Relaxed surfaces of RbBSi3P4 (P21/m)

Miller indices refer to the conventional cell with roughly a = 6.0 Å, b = 6.9 Å, c = 9.8 Å, beta = 100.4°. A slab's termination, or an adsorbate's site, needn't be the most stable one. Unless it was free, the lattice is the bulk crystal's, which may come from another functional.

A (001) slab (4 B, 16 P, 4 Rb and 12 Si atoms), relaxed in r2SCAN+rVV10:
36
Lattice="5.9985 0 0 0 6.926 0 0 0 34.9835" pbc="T T F"
Rb 5.913 1.731 8.233
P 2.291 1.731 10.598
P 2.463 5.194 10.617
P 5.155 3.595 10.752
P 5.155 6.794 10.752
Si 1.27 3.521 11.514
Si 1.27 6.868 11.514
B 4.25 5.194 11.562
Si 4.271 1.731 11.767
Si 4.238 5.194 13.594
Si 1.273 0.032 13.815
B 4.238 1.731 13.793
Si 1.273 3.431 13.815
P 3.36 0.118 14.637
P 0.075 1.731 14.639
P 3.36 3.345 14.637
P 0.224 5.194 14.734
Rb 2.32 5.194 17.407
Rb 4.469 1.731 17.576
P 0.567 1.731 20.25
P 3.429 3.581 20.347
P 0.716 5.194 20.345
P 3.429 6.808 20.347
Si 5.516 3.495 21.169
B 2.551 5.194 21.191
Si 5.516 6.894 21.169
Si 2.551 1.731 21.39
Si 2.518 5.194 23.217
B 2.54 1.731 23.422
Si 5.52 0.058 23.469
Si 5.52 3.405 23.469
P 1.634 0.132 24.231
P 1.634 3.331 24.231
P 4.326 1.731 24.366
P 4.499 5.194 24.385
Rb 0.876 5.194 26.75

A (001) slab (6 B, 24 P, 6 Rb and 18 Si atoms), relaxed in r2SCAN+rVV10 with the first 20 atoms held:
54
Lattice="5.9985 0 0 0 6.926 0 0 0 44.6197" pbc="T T F"
Rb 2.342 5.194 17.397
Rb 4.447 1.731 17.586
P 0.568 1.731 20.213
P 3.42 3.585 20.342
P 0.722 5.194 20.302
P 3.42 6.804 20.342
Si 5.521 3.499 21.157
B 2.538 5.194 21.195
Si 5.521 6.89 21.157
Si 2.539 1.731 21.394
Si 2.515 5.194 23.225
B 2.515 1.731 23.425
Si 5.531 0.036 23.462
Si 5.531 3.427 23.462
P 1.633 0.122 24.277
P 4.332 1.731 24.318
P 1.633 3.341 24.277
P 4.486 5.194 24.407
Rb 0.606 5.194 27.034
Rb 2.711 1.731 27.222
Rb 5.913 1.731 8.233
P 2.291 1.731 10.598
P 2.463 5.194 10.617
P 5.155 3.595 10.752
P 5.155 6.794 10.752
Si 1.27 3.521 11.514
Si 1.27 6.868 11.514
B 4.25 5.194 11.562
Si 4.271 1.731 11.767
Si 4.238 5.194 13.594
Si 1.273 0.032 13.815
B 4.238 1.731 13.793
Si 1.273 3.431 13.815
P 3.36 0.118 14.637
P 0.075 1.731 14.639
P 3.36 3.345 14.637
P 0.224 5.194 14.734
P 4.829 1.731 29.886
P 1.693 3.581 29.983
P 4.978 5.194 29.981
P 1.693 6.808 29.983
Si 3.78 3.495 30.805
B 0.815 5.194 30.827
Si 3.78 6.894 30.805
Si 0.815 1.731 31.026
Si 0.782 5.194 32.853
Si 3.784 0.058 33.105
B 0.804 1.731 33.058
Si 3.784 3.405 33.105
P 5.897 0.132 33.867
P 5.897 3.331 33.867
P 2.59 1.731 34.003
P 2.763 5.194 34.021
Rb 5.139 5.194 36.386
